Relaxed structures from a DFT study of the Σ55 (9-52)[11-2] symmetric tilt grain boundary in bcc Mo

They can include metastable forms and reference structures, such as a clean host or a free molecule. Learned potentials proposed many of the starting structures, and made any amorphous part.

One form of the boundary (Mo84), relaxed in r2SCAN:
84
Lattice="7.7178 0 0 -1.2863 6.7454 0 0 0 25.8053" pbc="T T T"
Mo 0.974 1.197 0.211
Mo 3.545 2.055 0.524
Mo 6.117 2.912 0.831
Mo 0.969 3.769 1.111
Mo 3.531 4.63 1.419
Mo 6.116 5.488 1.723
Mo 0.96 6.349 2.031
Mo 4.816 0.461 2.311
Mo 7.389 1.317 2.618
Mo 2.242 2.176 2.931
Mo 4.814 3.029 3.233
Mo -0.327 3.895 3.519
Mo 2.235 4.749 3.805
Mo 4.841 5.609 4.116
Mo -0.329 6.47 4.479
Mo 3.516 0.598 4.712
Mo 6.082 1.431 4.985
Mo 0.961 2.288 5.3
Mo 3.51 3.135 5.669
Mo 6.1 4.049 5.942
Mo 1.019 4.875 6.189
Mo 3.622 5.7 6.327
Mo 6.089 6.552 6.99
Mo 2.115 0.753 7.226
Mo 4.626 1.584 7.423
Mo -0.422 2.438 7.47
Mo 0.124 4.957 8.622
Mo 2.793 5.811 8.575
Mo 5.331 4.126 8.818
Mo 2.873 3.179 9.055
Mo 0.406 2.327 9.718
Mo 5.521 1.502 9.856
Mo 2.884 0.676 10.103
Mo -0.992 6.508 10.376
Mo 4.177 5.661 10.745
Mo 1.58 4.803 11.059
Mo 6.732 3.971 11.333
Mo 4.173 3.097 11.566
Mo 1.625 2.236 11.929
Mo 6.737 1.376 12.24
Mo 4.175 0.522 12.526
Mo 0.312 6.402 12.812
Mo 5.457 5.549 13.114
Mo 2.887 4.69 13.426
Mo 0.314 3.833 13.734
Mo 5.462 2.976 14.014
Mo 2.901 2.116 14.322
Mo 0.315 1.257 14.626
Mo 5.472 0.396 14.934
Mo 1.615 6.285 15.214
Mo -0.957 5.428 15.521
Mo 4.19 4.569 15.834
Mo 1.617 3.716 16.136
Mo 6.758 2.851 16.421
Mo 4.196 1.997 16.708
Mo 1.59 1.137 17.018
Mo 6.76 0.275 17.382
Mo 2.915 6.147 17.615
Mo 0.349 5.315 17.888
Mo 5.471 4.457 18.202
Mo 2.922 3.61 18.571
Mo 0.332 2.697 18.844
Mo 5.413 1.871 19.091
Mo 2.809 1.046 19.229
Mo 0.343 0.193 19.893
Mo 4.317 5.992 20.129
Mo 1.805 5.161 20.325
Mo 6.854 4.307 20.372
Mo 3.638 0.934 21.478
Mo 6.307 1.789 21.525
Mo 1.101 2.619 21.721
Mo 3.558 3.566 21.957
Mo 6.025 4.418 22.621
Mo 0.911 5.243 22.759
Mo 3.547 6.069 23.006
Mo 7.424 0.238 23.279
Mo 2.255 1.085 23.648
Mo 4.851 1.942 23.962
Mo -0.301 2.774 24.235
Mo 2.258 3.648 24.468
Mo 4.806 4.509 24.832
Mo -0.306 5.369 25.143
Mo 2.256 6.223 25.429
Mo 6.119 0.343 25.715

One form of the boundary (Mo82), relaxed in r2SCAN:
82
Lattice="7.7178 0 0 -1.2863 6.7454 0 0 0 25.2169" pbc="T T T"
Mo -0.746 5.52 0.169
Mo 1.819 6.37 0.461
Mo 5.669 0.48 0.759
Mo 0.53 1.336 1.058
Mo 3.1 2.194 1.352
Mo 5.662 3.053 1.658
Mo 0.523 3.926 1.963
Mo 3.093 4.778 2.275
Mo 5.651 5.631 2.579
Mo 0.522 6.49 2.871
Mo 4.378 0.599 3.165
Mo 6.943 1.451 3.453
Mo 1.837 2.313 3.743
Mo 4.363 3.177 4.081
Mo 6.918 4.044 4.311
Mo 1.828 4.905 4.674
Mo 4.353 5.755 5.053
Mo -0.788 6.599 5.287
Mo 3.103 0.688 5.605
Mo 5.675 1.554 5.767
Mo 0.634 2.421 5.954
Mo 3.092 3.32 6.624
Mo 5.566 4.168 6.745
Mo 0.437 5.047 6.908
Mo 1.967 0.732 8.128
Mo 4.569 1.531 8.077
Mo 7.216 2.411 8.059
Mo 5.892 6.458 8.419
Mo 3.278 5.592 8.583
Mo 0.837 4.782 9.319
Mo 5.879 3.992 9.533
Mo 3.333 3.106 9.71
Mo 0.794 2.192 10.181
Mo 5.876 1.314 10.409
Mo 3.342 0.489 10.645
Mo -0.53 6.399 10.954
Mo 4.605 5.541 11.208
Mo 2.068 4.683 11.565
Mo -0.549 3.815 11.904
Mo 4.608 2.945 12.169
Mo 2.052 2.088 12.477
Mo 7.177 1.226 12.777
Mo 4.613 0.375 13.069
Mo 0.763 6.265 13.368
Mo 5.901 5.409 13.666
Mo 3.331 4.552 13.96
Mo 0.769 3.692 14.267
Mo 5.908 2.82 14.571
Mo 3.338 1.967 14.884
Mo 0.78 1.114 15.188
Mo 5.91 0.256 15.48
Mo 2.053 6.147 15.774
Mo -0.512 5.294 16.061
Mo 4.595 4.432 16.351
Mo 2.068 3.568 16.689
Mo -0.487 2.701 16.92
Mo 4.604 1.84 17.283
Mo 2.078 0.991 17.661
Mo 7.219 0.146 17.896
Mo 3.328 6.057 18.213
Mo 0.756 5.191 18.376
Mo 5.797 4.324 18.562
Mo 3.34 3.425 19.232
Mo 0.865 2.577 19.354
Mo 5.994 1.698 19.516
Mo -0.785 4.335 20.667
Mo 1.862 5.215 20.685
Mo 4.465 6.013 20.737
Mo 0.54 0.287 21.027
Mo 3.153 1.153 21.192
Mo 5.595 1.963 21.928
Mo 0.552 2.753 22.142
Mo 3.099 3.639 22.319
Mo 5.638 4.554 22.79
Mo 0.556 5.431 23.018
Mo 3.089 6.257 23.254
Mo 6.962 0.346 23.562
Mo 1.826 1.205 23.816
Mo 4.364 2.063 24.174
Mo 6.981 2.931 24.513
Mo 1.824 3.8 24.777
Mo 4.38 4.658 25.085

One form of the boundary (Mo84), relaxed in r2SCAN:
84
Lattice="7.7178 0 0 -1.2863 6.7454 0 0 0 25.797" pbc="T T T"
Mo 6.66 5.496 0.16
Mo 1.523 6.354 0.474
Mo 5.378 0.468 0.755
Mo 0.222 1.33 1.057
Mo 2.809 2.182 1.361
Mo 5.366 3.044 1.676
Mo 0.226 3.905 1.945
Mo 2.801 4.76 2.267
Mo 5.371 5.621 2.563
Mo 0.226 6.464 2.87
Mo 4.08 0.594 3.156
Mo 6.65 1.441 3.435
Mo 1.545 2.298 3.73
Mo 4.093 3.173 4.113
Mo 6.64 4.041 4.34
Mo 1.504 4.878 4.634
Mo 4.109 5.726 4.911
Mo -1.089 6.569 5.302
Mo 2.796 0.748 5.594
Mo 5.4 1.604 5.833
Mo 0.357 2.406 5.909
Mo 5.196 4.162 6.981
Mo -0.006 4.966 7.043
Mo 2.745 5.818 7.069
Mo 2.486 3.161 7.473
Mo -0.384 2.368 8.165
Mo 4.754 1.489 8.295
Mo 2.235 0.672 8.497
Mo 6.17 6.497 8.747
Mo 3.689 5.616 9.294
Mo 1.088 4.793 9.456
Mo 6.184 3.979 9.74
Mo 3.618 3.079 10.031
Mo 1.056 2.233 10.355
Mo 6.181 1.355 10.698
Mo 3.596 0.514 10.968
Mo -0.247 6.403 11.217
Mo 4.919 5.545 11.559
Mo 2.325 4.68 11.867
Mo -0.232 3.828 12.151
Mo 4.91 2.958 12.451
Mo 2.336 2.108 12.747
Mo -0.228 1.249 13.059
Mo 4.908 0.391 13.373
Mo 1.053 6.278 13.653
Mo 6.209 5.415 13.956
Mo 3.623 4.563 14.259
Mo 1.065 3.701 14.575
Mo 6.206 2.84 14.844
Mo 3.631 1.986 15.165
Mo 1.06 1.125 15.462
Mo 6.206 0.281 15.769
Mo 2.351 6.152 16.054
Mo -0.218 5.305 16.333
Mo 4.887 4.447 16.629
Mo 2.338 3.573 17.011
Mo -0.208 2.704 17.238
Mo 4.928 1.868 17.533
Mo 2.323 1.02 17.809
Mo 7.521 0.176 18.2
Mo 3.636 5.997 18.492
Mo 1.032 5.141 18.731
Mo 6.075 4.34 18.807
Mo 6.437 1.779 19.942
Mo 1.236 2.583 19.88
Mo 3.686 0.927 19.968
Mo 3.946 3.584 20.371
Mo 6.815 4.377 21.063
Mo 1.677 5.257 21.194
Mo 4.197 6.074 21.395
Mo 0.261 0.249 21.646
Mo 2.742 1.13 22.193
Mo 5.344 1.952 22.355
Mo 0.247 2.767 22.638
Mo 2.813 3.667 22.93
Mo 5.375 4.512 23.254
Mo 0.25 5.39 23.596
Mo 2.835 6.231 23.866
Mo 6.679 0.342 24.116
Mo 1.512 1.201 24.458
Mo 4.106 2.066 24.765
Mo 6.664 2.917 25.049
Mo 1.522 3.787 25.349
Mo 4.095 4.638 25.645

One form of the boundary (Mo170), relaxed in r2SCAN:
170
Lattice="9.0041 -6.7454 0 6.4315 6.7454 0 0 0 26.1192" pbc="T T T"
Mo 8.565 4.468 0.03
Mo 9.876 -2.253 0.121
Mo 4.713 -1.406 0.36
Mo 12.446 -1.416 0.388
Mo 7.285 -0.539 0.677
Mo 6.008 6.179 0.67
Mo 2.154 0.3 0.944
Mo 9.874 0.318 0.972
Mo 4.721 1.165 1.237
Mo 12.431 1.156 1.282
Mo 7.289 2.02 1.546
Mo 8.579 -4.729 1.61
Mo 11.152 -3.867 1.889
Mo 9.859 2.883 1.874
Mo 4.714 3.73 2.146
Mo 5.993 -3.006 2.195
Mo 7.28 4.594 2.444
Mo 8.574 -2.142 2.504
Mo 3.431 -1.289 2.761
Mo 11.154 -1.289 2.794
Mo 5.99 -0.434 3.082
Mo 13.712 -0.43 3.086
Mo 0.851 0.425 3.371
Mo 8.57 0.424 3.368
Mo 3.414 1.278 3.643
Mo 11.146 1.284 3.694
Mo 5.981 2.13 3.946
Mo 7.282 -4.6 4.01
Mo 8.583 2.999 4.248
Mo 9.851 -3.745 4.304
Mo 4.711 -2.889 4.586
Mo 12.416 -2.889 4.565
Mo 5.972 4.726 4.81
Mo 7.271 -2.039 4.879
Mo 2.171 -1.16 5.158
Mo 9.874 -1.167 5.193
Mo 4.711 -0.32 5.529
Mo 12.415 -0.278 5.549
Mo 8.564 -6.168 5.786
Mo 7.279 0.555 5.767
Mo 2.131 1.389 6.056
Mo 9.851 1.399 6.076
Mo 4.67 2.212 6.286
Mo 5.999 -4.488 6.399
Mo 7.319 3.101 6.525
Mo 8.547 -3.661 6.763
Mo 11.129 -2.734 7.013
Mo 9.874 4.027 7.026
Mo 13.682 -1.816 7.179
Mo 6.067 -1.905 7.286
Mo 8.655 -1.068 7.405
Mo 7.351 5.673 7.379
Mo 3.385 -0.238 8.088
Mo 11.084 -0.233 8.15
Mo 5.949 0.642 8.247
Mo 13.579 0.729 8.435
Mo 8.416 1.629 8.543
Mo 9.704 -5.188 8.555
Mo 3.322 2.396 8.584
Mo 11.056 2.405 8.596
Mo 5.97 3.324 8.602
Mo 8.013 -0.867 9.717
Mo 5.374 -1.773 9.812
Mo 6.81 5.833 9.752
Mo 13.159 -1.726 9.871
Mo 10.658 -2.62 9.991
Mo 9.373 4.153 10.059
Mo 8.139 -3.526 10.228
Mo 6.993 3.199 10.725
Mo 12.075 2.377 10.827
Mo 4.334 2.37 10.872
Mo 1.738 1.525 11.025
Mo 9.472 1.508 11.02
Mo 8.138 -6.038 11.273
Mo 6.833 0.646 11.356
Mo 11.982 -0.185 11.546
Mo 4.257 -0.184 11.569
Mo 9.438 -1.061 11.892
Mo 1.728 -1.023 11.979
Mo 6.834 -1.919 12.238
Mo 5.537 4.865 12.312
Mo 11.985 -2.751 12.516
Mo 4.271 -2.749 12.532
Mo 9.424 -3.617 12.745
Mo 8.18 3.119 12.905
Mo 6.871 -4.468 13.09
Mo 5.56 2.253 13.18
Mo 2.99 1.416 13.448
Mo 10.723 1.406 13.419
Mo 9.428 -6.179 13.729
Mo 8.15 0.539 13.737
Mo 5.562 -0.318 14.031
Mo 13.282 -0.3 14.003
Mo 3.005 -1.156 14.342
Mo 10.714 -1.165 14.296
Mo 8.147 -2.02 14.606
Mo 6.857 4.729 14.67
Mo 5.576 -2.883 14.934
Mo 4.284 3.867 14.949
Mo 10.721 -3.73 15.206
Mo 9.443 3.006 15.254
Mo 8.155 -4.594 15.503
Mo 6.862 2.142 15.563
Mo 12.004 1.289 15.821
Mo 4.282 1.289 15.853
Mo 1.724 0.43 16.146
Mo 9.445 0.434 16.142
Mo 6.865 -0.424 16.428
Mo 14.584 -0.425 16.43
Mo 12.022 -1.278 16.702
Mo 4.29 -1.284 16.754
Mo 9.455 -2.13 17.006
Mo 8.153 4.6 17.07
Mo 6.852 -2.999 17.307
Mo 5.585 3.745 17.364
Mo 3.02 2.889 17.625
Mo 10.724 2.889 17.645
Mo 9.464 -4.726 17.869
Mo 8.165 2.039 17.939
Mo 13.264 1.16 18.218
Mo 5.562 1.167 18.253
Mo 3.02 0.278 18.608
Mo 10.724 0.32 18.588
Mo 8.156 -0.555 18.827
Mo 6.872 6.168 18.846
Mo 5.585 -1.399 19.135
Mo 13.304 -1.389 19.115
Mo 10.765 -2.212 19.346
Mo 9.437 4.488 19.458
Mo 8.117 -3.101 19.585
Mo 6.889 3.661 19.823
Mo 5.562 -4.027 20.085
Mo 4.307 2.734 20.073
Mo 1.754 1.816 20.239
Mo 9.369 1.905 20.346
Mo 8.084 -5.673 20.439
Mo 6.78 1.068 20.465
Mo 12.051 0.238 21.148
Mo 4.352 0.233 21.21
Mo 9.487 -0.642 21.306
Mo 1.857 -0.729 21.495
Mo 12.113 -2.396 21.643
Mo 7.02 -1.629 21.603
Mo 5.731 5.188 21.615
Mo 9.466 -3.324 21.662
Mo 4.38 -2.405 21.656
Mo 8.626 -5.833 22.811
Mo 7.423 0.867 22.777
Mo 2.276 1.726 22.93
Mo 10.062 1.773 22.872
Mo 6.063 -4.153 23.118
Mo 4.778 2.62 23.051
Mo 7.297 3.526 23.288
Mo 8.443 -3.199 23.785
Mo 3.36 -2.377 23.886
Mo 11.102 -2.37 23.931
Mo 5.963 -1.508 24.079
Mo 13.697 -1.525 24.085
Mo 7.298 6.038 24.332
Mo 8.602 -0.646 24.415
Mo 3.454 0.185 24.606
Mo 11.179 0.184 24.628
Mo 13.708 1.023 25.038
Mo 5.998 1.061 24.952
Mo 8.602 1.919 25.297
Mo 9.898 -4.865 25.372
Mo 11.165 2.749 25.591
Mo 3.451 2.751 25.576
Mo 6.012 3.617 25.805
Mo 7.256 -3.119 25.965

The cleaved cell (Mo84), relaxed in r2SCAN:
84
Lattice="7.7178 0 0 -1.2863 6.7454 0 0 0 38.8053" pbc="T T F"
Mo 2.852 5.777 7.034
Mo 0.381 4.917 7.322
Mo 5.465 4.02 7.536
Mo 2.949 3.252 7.781
Mo 0.37 2.386 8.077
Mo 5.487 1.564 8.323
Mo 2.903 0.642 8.572
Mo -0.97 6.533 8.882
Mo 4.163 5.683 9.17
Mo 1.569 4.799 9.521
Mo 6.72 3.951 9.797
Mo 4.144 3.102 10.091
Mo 1.573 2.232 10.386
Mo 6.717 1.373 10.687
Mo 4.149 0.519 10.992
Mo 0.288 6.404 11.295
Mo 5.448 5.549 11.615
Mo 2.89 4.69 11.925
Mo 0.315 3.827 12.212
Mo 5.463 2.969 12.501
Mo 2.889 2.111 12.808
Mo 0.309 1.258 13.111
Mo 5.468 0.403 13.413
Mo 1.606 6.289 13.699
Mo -0.967 5.427 14.005
Mo 4.173 4.571 14.311
Mo 1.601 3.713 14.615
Mo 6.745 2.856 14.9
Mo 4.187 2 15.185
Mo 1.576 1.135 15.495
Mo 6.749 0.277 15.854
Mo 2.904 6.146 16.089
Mo 0.339 5.318 16.37
Mo 5.458 4.461 16.683
Mo 2.912 3.611 17.05
Mo 0.323 2.693 17.331
Mo 5.408 1.871 17.57
Mo 2.806 1.047 17.705
Mo 0.341 0.195 18.385
Mo 4.305 6.007 18.602
Mo 6.833 4.308 18.849
Mo 1.79 5.165 18.8
Mo 3.617 0.935 19.956
Mo 6.292 1.793 20.005
Mo 1.089 2.634 20.203
Mo 3.557 3.568 20.42
Mo 6.022 4.42 21.1
Mo 0.906 5.244 21.235
Mo 3.539 6.066 21.474
Mo 7.414 0.238 21.755
Mo 2.242 1.088 22.122
Mo 4.841 1.945 22.435
Mo -0.311 2.773 22.716
Mo 2.247 3.65 22.952
Mo 4.792 4.507 23.31
Mo -0.315 5.373 23.62
Mo 2.243 6.229 23.906
Mo 6.103 0.34 24.19
Mo 0.957 1.198 24.494
Mo 3.535 2.054 24.8
Mo 6.108 2.917 25.107
Mo 0.966 3.776 25.393
Mo 3.525 4.631 25.695
Mo 6.105 5.484 25.997
Mo 0.961 6.342 26.304
Mo 4.817 0.455 26.593
Mo 7.392 1.317 26.881
Mo 2.233 2.176 27.191
Mo 4.79 3.031 27.51
Mo -0.353 3.891 27.813
Mo 2.215 4.745 28.118
Mo 4.788 5.605 28.42
Mo -0.358 6.474 28.715
Mo 3.505 0.578 29.009
Mo 6.071 1.426 29.285
Mo 0.947 2.311 29.635
Mo 3.532 3.16 29.924
Mo 6.119 4.015 30.233
Mo 0.985 4.937 30.482
Mo 3.586 5.759 30.728
Mo 6.164 6.624 31.025
Mo 2.249 0.647 31.269
Mo 4.883 1.545 31.483
Mo -0.364 2.404 31.771

The cleaved cell (Mo84), relaxed in r2SCAN:
84
Lattice="7.7178 0 0 -1.2863 6.7454 0 0 0 38.8053" pbc="T T F"
Mo 5.419 1.525 6.927
Mo 2.969 0.665 7.204
Mo -0.959 6.51 7.436
Mo 4.246 5.737 7.677
Mo 1.659 4.883 7.975
Mo 6.795 4.048 8.214
Mo 4.196 3.132 8.463
Mo 1.612 2.271 8.768
Mo 6.744 1.427 9.066
Mo 4.153 0.546 9.413
Mo 0.3 6.441 9.685
Mo 5.433 5.592 9.988
Mo 2.87 4.717 10.286
Mo 0.289 3.865 10.579
Mo 5.444 3.012 10.878
Mo 2.871 2.149 11.194
Mo 0.307 1.293 11.508
Mo 5.469 0.437 11.816
Mo 1.617 6.319 12.098
Mo -0.948 5.454 12.402
Mo 4.193 4.603 12.705
Mo 1.621 3.749 13.009
Mo 6.766 2.894 13.302
Mo 4.206 2.034 13.592
Mo 1.588 1.174 13.888
Mo 6.757 0.315 14.244
Mo 2.908 6.18 14.493
Mo 0.344 5.359 14.761
Mo 5.468 4.499 15.078
Mo 2.919 3.645 15.431
Mo 0.327 2.735 15.716
Mo 5.417 1.905 15.964
Mo 2.805 1.088 16.107
Mo 0.347 0.225 16.761
Mo 4.329 6.023 16.992
Mo 1.818 5.192 17.206
Mo 6.868 4.347 17.257
Mo 3.661 0.946 18.346
Mo 6.328 1.806 18.398
Mo 1.125 2.631 18.592
Mo 3.577 3.579 18.815
Mo 6.044 4.419 19.501
Mo 0.934 5.249 19.633
Mo 3.571 6.073 19.873
Mo 7.442 0.244 20.147
Mo 2.274 1.091 20.513
Mo 4.874 1.945 20.829
Mo -0.279 2.776 21.103
Mo 2.282 3.649 21.341
Mo 4.822 4.509 21.705
Mo -0.278 5.366 22.008
Mo 2.277 6.229 22.301
Mo 6.145 0.342 22.583
Mo 0.991 1.199 22.891
Mo 3.564 2.054 23.195
Mo 6.132 2.912 23.506
Mo 0.986 3.772 23.791
Mo 3.552 4.633 24.099
Mo 6.129 5.49 24.397
Mo 0.986 6.343 24.691
Mo 4.841 0.465 25
Mo 7.42 1.311 25.296
Mo 2.278 2.171 25.594
Mo 4.851 3.034 25.899
Mo -0.295 3.891 26.187
Mo 2.276 4.749 26.492
Mo 4.854 5.596 26.806
Mo -0.318 6.472 27.101
Mo 3.568 0.564 27.369
Mo 6.096 1.44 27.717
Mo 0.975 2.292 28.002
Mo 3.537 3.146 28.305
Mo 6.113 4.02 28.607
Mo 0.934 4.868 28.887
Mo 3.563 5.724 29.239
Mo 6.112 6.598 29.552
Mo 2.313 0.712 29.801
Mo 4.86 1.609 30.074
Mo -0.249 2.386 30.364
Mo 2.296 3.299 30.715
Mo 4.864 4.11 30.845
Mo -0.236 5.027 31.177
Mo 2.175 5.715 31.428
Mo 1.135 0.906 31.878
